Relaxed surfaces of Bi4Mg2Dy2CuNi (Pmm2)

Miller indices refer to the conventional cell with roughly a = 4.3 Å, b = 4.4 Å, c = 24.7 Å. A slab's termination, or an adsorbate's site, needn't be the most stable one. Unless it was free, the lattice is the bulk crystal's, which may come from another functional.

A (001) slab (8 Bi, 2 Cu, 4 Dy, 4 Mg and 2 Ni atoms), relaxed in r2SCAN+rVV10 with the first 11 atoms held:
20
Lattice="4.4049 0 0 0 4.4395 0 0 0 37.514" pbc="T T F"
Ni 2.202 0 12.467
Bi 0 0 13.978
Mg 2.202 2.22 14.017
Cu 0 2.22 15.602
Mg 0 0 17.214
Bi 2.202 2.22 17.205
Ni 2.202 0 18.727
Bi 0 0 20.281
Dy 2.202 2.22 20.45
Dy 0 0 23.529
Bi 2.202 2.22 23.56
Bi 0 0 7.674
Mg 2.202 2.22 7.889
Cu 0 2.22 9.335
Mg 0 0 10.854
Bi 2.202 2.22 11.007
Bi 0 0 26.623
Dy 2.202 2.22 26.721
Dy 0 0 29.659
Bi 2.202 2.22 29.94

A (001) slab (8 Bi, 2 Cu, 4 Dy, 4 Mg and 2 Ni atoms), relaxed in RPBE with the first 16 atoms held:
20
Lattice="4.5061 0 0 0 4.5417 0 0 0 38.0777" pbc="T T F"
Bi 0 0 6.436
Mg 2.253 2.271 6.65
Cu 0 2.271 8.135
Mg 0 0 9.746
Bi 2.253 2.271 9.827
Ni 2.253 0 11.337
Bi 0 0 12.892
Mg 2.253 2.271 12.929
Cu 0 2.271 14.569
Mg 0 0 16.24
Bi 2.253 2.271 16.225
Ni 2.253 0 17.789
Bi 0 0 19.382
Dy 2.253 2.271 19.556
Dy 0 0 22.704
Bi 2.253 2.271 22.734
Bi 0 0 25.842
Dy 2.253 2.271 25.973
Dy 0 0 28.92
Bi 2.253 2.271 29.262

A (001) slab with H added as an adsorbate (16 Bi, 4 Cu, 8 Dy, 1 H, 8 Mg and 4 Ni atoms), relaxed in RPBE with the first 32 atoms held:
41
Lattice="4.5061 4.5417 0 -4.5061 4.5417 0 0 0 38.0777" pbc="T T F"
Bi -2.253 2.271 6.326
Bi 2.253 2.271 6.326
Dy 0 0 6.63
Dy 0 4.542 6.63
Dy -2.253 2.271 9.641
Dy 2.253 2.271 9.641
Bi 0 0 9.696
Bi 0 4.542 9.696
Bi -2.253 2.271 12.844
Bi 2.253 2.271 12.844
Dy 0 0 12.874
Dy 0 4.542 12.874
Dy -2.253 2.271 16.021
Dy 2.253 2.271 16.021
Bi 0 0 16.196
Bi 0 4.542 16.196
Ni -2.253 4.542 17.788
Ni 2.253 4.542 17.788
Mg 0 0 19.338
Mg 0 4.542 19.338
Bi -2.253 2.271 19.353
Bi 2.253 2.271 19.353
Cu 0 2.271 21.009
Cu 0 6.812 21.009
Mg -2.253 2.271 22.649
Mg 2.253 2.271 22.649
Bi 0 0 22.686
Bi 0 4.542 22.686
Ni -2.253 4.542 24.241
Ni 2.253 4.542 24.241
Bi -2.253 2.271 25.75
Bi 2.253 2.271 25.75
Mg 0.001 4.542 25.901
Mg 4.493 4.542 25.861
Cu 0.01 2.269 27.484
Cu 0.01 6.814 27.484
Mg 2.245 2.804 28.853
Mg 2.245 6.279 28.853
Bi -4.027 4.542 29.153
Bi -0.372 4.542 29.188
H 2.934 4.542 29.766

A (001) slab with H added as an adsorbate (16 Bi, 4 Cu, 8 Dy, 1 H, 8 Mg and 4 Ni atoms), relaxed in RPBE with the first 32 atoms held:
41
Lattice="4.5061 4.5417 0 -4.5061 4.5417 0 0 0 38.0777" pbc="T T F"
Bi -2.253 2.271 6.326
Bi 2.253 2.271 6.326
Dy 0 0 6.63
Dy 0 4.542 6.63
Dy -2.253 2.271 9.641
Dy 2.253 2.271 9.641
Bi 0 0 9.696
Bi 0 4.542 9.696
Bi -2.253 2.271 12.844
Bi 2.253 2.271 12.844
Dy 0 0 12.874
Dy 0 4.542 12.874
Dy -2.253 2.271 16.021
Dy 2.253 2.271 16.021
Bi 0 0 16.196
Bi 0 4.542 16.196
Ni -2.253 4.542 17.788
Ni 2.253 4.542 17.788
Mg 0 0 19.338
Mg 0 4.542 19.338
Bi -2.253 2.271 19.353
Bi 2.253 2.271 19.353
Cu 0 2.271 21.009
Cu 0 6.812 21.009
Mg -2.253 2.271 22.649
Mg 2.253 2.271 22.649
Bi 0 0 22.686
Bi 0 4.542 22.686
Ni -2.253 4.542 24.241
Ni 2.253 4.542 24.241
Bi -2.253 2.271 25.75
Bi 2.253 2.271 25.75
H -1.892 4.542 25.707
Mg 0.133 4.542 25.926
Mg 4.468 4.542 25.9
Cu 0.004 2.259 27.466
Cu 0.004 6.825 27.466
Mg -2.246 2.772 28.886
Mg -2.246 6.311 28.886
Bi 0.28 4.542 29.135
Bi 4.245 4.542 29.15

A (001) slab with H added as an adsorbate (16 Bi, 4 Cu, 8 Dy, 1 H, 8 Mg and 4 Ni atoms), relaxed in RPBE with the first 32 atoms held:
41
Lattice="4.5061 4.5417 0 -4.5061 4.5417 0 0 0 38.0777" pbc="T T F"
Bi 0 0 6.436
Bi 0 4.542 6.436
Mg -2.253 2.271 6.65
Mg 2.253 2.271 6.65
Cu 0 2.271 8.135
Cu 0 6.812 8.135
Mg 0 0 9.746
Mg 0 4.542 9.746
Bi -2.253 2.271 9.827
Bi 2.253 2.271 9.827
Ni -2.253 4.542 11.337
Ni 2.253 4.542 11.337
Bi 0 0 12.892
Mg -2.253 2.271 12.929
Mg 2.253 2.271 12.929
Bi 0 4.542 12.892
Cu 0 2.271 14.569
Cu 0 6.812 14.569
Mg 0 0 16.24
Bi -2.253 2.271 16.225
Bi 2.253 2.271 16.225
Mg 0 4.542 16.24
Ni -2.253 4.542 17.789
Ni 2.253 4.542 17.789
Bi 0 0 19.382
Bi 0 4.542 19.382
Dy -2.253 2.271 19.556
Dy 2.253 2.271 19.556
Dy 0 0 22.704
Bi -2.253 2.271 22.734
Bi 2.253 2.271 22.734
Dy 0 4.542 22.704
Bi -0.007 4.812 25.762
Bi -0.007 8.813 25.762
Dy -1.96 2.271 26.147
Dy 1.946 2.271 26.152
H -0.008 2.271 27.479
Dy -0.009 0.258 28.824
Dy -0.009 4.284 28.824
Bi -2.06 6.812 29.428
Bi 2.042 6.812 29.423

A (001) slab (16 Bi, 4 Cu, 8 Dy, 8 Mg and 4 Ni atoms), relaxed in RPBE with the first 32 atoms held:
40
Lattice="4.5061 4.5417 0 -4.5061 4.5417 0 0 0 38.0777" pbc="T T F"
Bi -2.253 2.271 6.326
Bi 2.253 2.271 6.326
Dy 0 0 6.63
Dy 0 4.542 6.63
Dy -2.253 2.271 9.641
Dy 2.253 2.271 9.641
Bi 0 0 9.696
Bi 0 4.542 9.696
Bi -2.253 2.271 12.844
Bi 2.253 2.271 12.844
Dy 0 0 12.874
Dy 0 4.542 12.874
Dy -2.253 2.271 16.021
Dy 2.253 2.271 16.021
Bi 0 0 16.196
Bi 0 4.542 16.196
Ni -2.253 4.542 17.788
Ni 2.253 4.542 17.788
Mg 0 0 19.338
Mg 0 4.542 19.338
Bi -2.253 2.271 19.353
Bi 2.253 2.271 19.353
Cu 0 2.271 21.009
Cu 0 6.812 21.009
Mg -2.253 2.271 22.649
Mg 2.253 2.271 22.649
Bi 0 0 22.686
Bi 0 4.542 22.686
Ni -2.253 4.542 24.241
Ni 2.253 4.542 24.241
Bi -2.253 2.271 25.75
Bi 2.253 2.271 25.75
Mg -0.001 4.542 25.912
Mg 4.505 4.542 25.909
Cu 0.001 2.27 27.486
Cu 0.001 6.813 27.486
Mg 2.252 2.779 28.886
Mg 2.252 6.304 28.886
Bi -4.249 4.542 29.149
Bi -0.261 4.542 29.15
